Relaxed structures: Fm-3m PbF2(110) on F-43m GaAs(110)

1 cell of PbF2(110) on 1 of GaAs(110), with [1-10] along [1-10]; the film is strained by −4.1% and −4.1% in the plane and +4.6% along its normal. The learned potential PET-MAD placed the film on the substrate, for up to three pairs of terminations. DFT then relaxed up to 6 Å on each side of the interface, with the rest of the substrate held and the rest of the film rigid, and the same atoms of each slab alone.

The interface (12 As, 18 F, 12 Ga and 9 Pb atoms), relaxed in r2SCAN+rVV10:
51
Lattice="3.9949 0 0 0 5.6497 0 0 0 56" pbc="T T F"
As 3.987 1.229 6.92
Ga 1.99 2.421 7.589
Ga 3.994 0.015 9.073
As 1.995 4.246 9.173
As 3.994 1.387 11.139
Ga 1.997 2.811 11.171
Ga 0 0 13.152
As 1.998 4.237 13.152
As 0 1.412 15.15
Ga 1.998 2.825 15.15
Ga 0 0 17.147
As 1.998 4.237 17.147
As 0 1.412 19.145
Ga 1.998 2.825 19.145
Ga 0 0 21.142
As 1.998 4.237 21.142
As 0 1.412 23.14
Ga 1.998 2.825 23.14
As 1.997 4.227 25.146
Ga 0 5.642 25.127
As 0 1.407 27.118
Ga 1.998 2.823 27.162
Ga 0.002 5.49 28.984
As 1.999 4.143 29.223
F 0.003 0.977 30.518
Pb 1.998 2.384 31.535
F 0 3.581 31.939
F 1.999 3.74 33.802
Pb 0.001 5.168 33.826
F 1.998 0.974 34.007
F 3.994 3.947 35.843
F 0.002 0.944 36.046
Pb 1.998 2.376 35.977
F 1.999 1.035 38.197
F 1.998 3.755 38.195
Pb 0.001 5.221 38.195
F 0.001 0.93 40.374
Pb 1.998 2.396 40.374
F 0.001 3.86 40.375
F 1.999 1.035 42.554
F 1.998 3.755 42.553
Pb 0.001 5.221 42.553
F 0.001 0.94 44.704
Pb 1.993 2.396 44.709
F 3.992 3.848 44.702
F 1.998 1.087 47.034
F 1.998 3.704 47.031
Pb 0 5.22 47.004
F 0.001 3.797 48.946
F 0.002 0.985 48.955
Pb 1.994 2.393 49.035

The strained slab of Fm-3m PbF2(110) alone (18 F and 9 Pb atoms), relaxed in r2SCAN+rVV10:
27
Lattice="3.9949 0 0 0 5.6497 0 0 0 30.72" pbc="T T F"
Pb 1.992 2.338 6.723
F 3.991 0.932 6.812
F 3.991 3.741 6.816
F 1.994 1.036 8.705
F 1.992 3.644 8.707
Pb 3.99 5.165 8.743
F 3.992 0.889 11.047
Pb 1.995 2.342 11.035
F 3.993 3.795 11.044
F 1.997 0.981 13.182
F 1.996 3.701 13.181
Pb 3.994 5.167 13.181
F 3.994 0.876 15.36
Pb 1.996 2.342 15.36
F 3.994 3.805 15.361
F 1.997 0.981 17.54
F 1.996 3.701 17.539
Pb 3.994 5.167 17.539
F 3.994 0.886 19.689
Pb 1.991 2.342 19.695
F 3.99 3.794 19.688
F 1.996 1.033 22.02
F 1.996 3.65 22.017
Pb 3.993 5.165 21.99
F 0 0.931 23.941
F 3.994 3.743 23.932
Pb 1.993 2.339 24.021
